Relaxed point defects in IrGaO4 (Cmmm)

Each is one defect in a periodic cell, named by the atoms that it adds and removes. Nearby atoms may have rearranged, and its site needn't be the most stable one. Unless it was free, the lattice is the bulk crystal's, which may come from another functional.

One O vacancy (Ga16Ir16O63, net moment 0.4 μB), relaxed in r2SCAN:
95
Lattice="6.3148 6.4089 6.1572 6.3148 -6.4089 6.1572 6.3148 -6.4089 -6.1572" pbc="T T T"
O 6.335 -5.199 -4.642
Ir 6.337 -6.409 -3.084
O 8.263 -6.409 -3.092
O 7.531 -3.21 -3.082
Ir 9.454 -3.21 -3.077
O 9.452 -8.396 -1.531
Ga 9.47 -6.409 -1.502
O 6.318 -5.188 -1.539
O 9.452 -4.422 -1.531
Ga 6.298 -3.208 -1.542
O 9.454 -1.973 -1.548
O 3.125 -1.946 -1.537
O 11.382 -9.627 0
Ir 6.319 -6.409 0
O 8.242 -6.409 0
O 10.723 -6.409 0
Ir 3.146 -3.189 0
O 5.066 -3.187 0
O 7.53 -3.187 0
Ir 9.451 -3.196 0
O 11.382 -3.191 0
O 4.223 0 0
Ir 6.271 0 0
O 8.195 0 0
O 10.605 0 0
Ir 12.454 0 0
Ga 12.616 -9.602 1.535
O 9.452 -8.396 1.531
O 12.659 -7.634 1.53
Ga 9.47 -6.409 1.502
O 6.318 -5.188 1.539
O 12.659 -5.184 1.53
O 9.452 -4.422 1.531
Ga 6.298 -3.208 1.542
Ga 12.616 -3.216 1.535
O 9.454 -1.973 1.548
O 3.125 -1.946 1.537
O 12.649 -1.21 1.516
O 6.276 -1.216 1.55
Ga 9.41 0 1.585
O 6.276 1.216 1.55
Ga 3.332 0 1.688
O 10.741 -6.409 2.983
O 11.379 -9.611 3.073
Ir 6.337 -6.409 3.084
O 8.263 -6.409 3.092
Ir 12.661 -6.409 3.063
O 14.567 -6.409 3.053
O 5.064 -3.202 3.084
O 7.531 -3.21 3.082
Ir 9.454 -3.21 3.077
O 11.379 -3.207 3.073
O 13.846 -3.199 3.075
Ir 15.769 -3.199 3.08
Ir 6.347 0 3.095
O 8.253 0 3.104
O 10.716 0 3.074
O 5.064 3.202 3.084
O 7.531 3.21 3.082
O 4.426 0 3.174
Ga 9.646 -6.409 4.469
O 12.591 -7.624 4.607
Ga 15.725 -6.409 4.572
O 6.335 -5.199 4.642
O 12.591 -5.193 4.607
O 9.44 -4.463 4.62
O 15.769 -4.436 4.609
Ga 6.301 -3.193 4.622
Ga 12.613 -3.201 4.615
O 9.466 -1.994 4.624
O 6.344 -1.225 4.628
O 12.633 -1.221 4.618
Ga 9.505 0 4.628
O 6.344 1.225 4.628
O 9.466 1.994 4.624
Ga 6.301 3.193 4.622
O 7.54 -3.224 6.157
Ir 9.461 -3.22 6.157
O 11.381 -3.222 6.157
O 13.845 -3.222 6.157
Ir 15.766 -3.213 6.157
Ir 6.338 0 6.157
O 8.257 0 6.157
O 10.715 0 6.157
O 7.54 3.224 6.157
O 9.44 -4.463 7.695
O 15.769 -4.436 7.705
Ga 12.613 -3.201 7.699
O 9.466 -1.994 7.69
O 12.633 -1.221 7.697
Ga 9.505 0 7.686
O 9.466 1.994 7.69
Ir 15.769 -3.199 9.234
O 10.716 0 9.24
O 12.649 -1.21 10.799
